Crystal record: RbLiO2 (P63/mmc)

RbLiO2 was derived from NaLiO2 (P63/mmc; itself a constructed crystal) by replacing Na by Rb.

The geometry is from r2SCAN (our DFT code, 500 eV cutoff) under symmetry constraints. Single-point runs followed with the hybrid HSE06 (Quantum ESPRESSO). Values from PBEsol (our DFT code) follow a separate relaxation.

Computing times, on virtual CPUs of a shared AMD EPYC server
Method | k-points | One run
r2SCAN (our DFT code) | 9×9×3 | 46 s on 1 CPU
PBEsol (our DFT code) | 9×9×3 | 20 s on 1 CPU
r2SCAN (our DFT code, second run) | 9×9×3 | 10 s on 1 CPU
r2SCAN-L (VASP) | 9×9×3 | not given
CAM-B3LYP (our DFT code) | 5×5×2 | 31 s on 1 CPU
HSE06 (Quantum ESPRESSO) | 5×5×2 | not given
RPA@r2SCAN (VASP) | n/a | not given
One run is the wall time to compute the 8-atom cell from scratch, at fixed geometry with those k-points, plus any analysis of its bands, orbitals and charges, which differs between methods. The RPA's time for a cell covers about twenty starts of its program, on the primitive cell and several k-meshes, which count as one run.

A machine-learned potential finds that this structure, once disturbed, distorts and gains at least 90 meV per atom.

data_RbLiO2
_symmetry_space_group_name_H-M 'P63/mmc'
_symmetry_Int_Tables_number 194
_cell_length_a 3.472
_cell_length_b 3.472
_cell_length_c 10.796
_cell_angle_alpha 90
_cell_angle_beta 90
_cell_angle_gamma 120
loop_
_atom_site_label
_atom_site_fract_x
_atom_site_fract_y
_atom_site_fract_z
Li1 0.3333 0.6667 0.25
O1 0.6667 0.3333 0.1804
Rb1 0 0 0

Rb has 6 O at 2.79 Å; Li has 6 O at 2.14 Å.

Band gap (eV): r2SCAN gives 2.08, HSE06 gives 3.12, PBEsol gives 1.47
Formation energy (eV/atom): r2SCAN gives −1.243, PBEsol gives −1.178
Volume per atom (Å³): r2SCAN gives 14.08, PBEsol gives 13.95
Mean static permittivity: r2SCAN gives 8.5, PBEsol gives 9.4
Harmonic-mean electron mass (m_e): r2SCAN gives 0.459, PBEsol gives 0.438
Harmonic-mean hole mass (m_e): r2SCAN gives 1.77, PBEsol gives 1.54

In r2SCAN the gap is direct; the valence edge is mainly O p; the conduction edge is mainly Rb s and O p. CAM-B3LYP typically makes a semiconductor's gap 2.5 eV too wide. The hybrid CAM-B3LYP in our DFT code disagrees on the band gap, giving 6.47 eV.

At 0 K, r2SCAN finds it unstable, with imaginary vibration at the zone centre (down to 120i cm⁻¹). The RPA's numerical error is about 5 meV per atom in a crystal with a clear gap and 15 in one without, or at times three times that, so it doesn't resolve smaller differences. In RPA@r2SCAN (VASP), at the r2SCAN geometry, this crystal's formation energy from the elements is −1.327 eV/atom.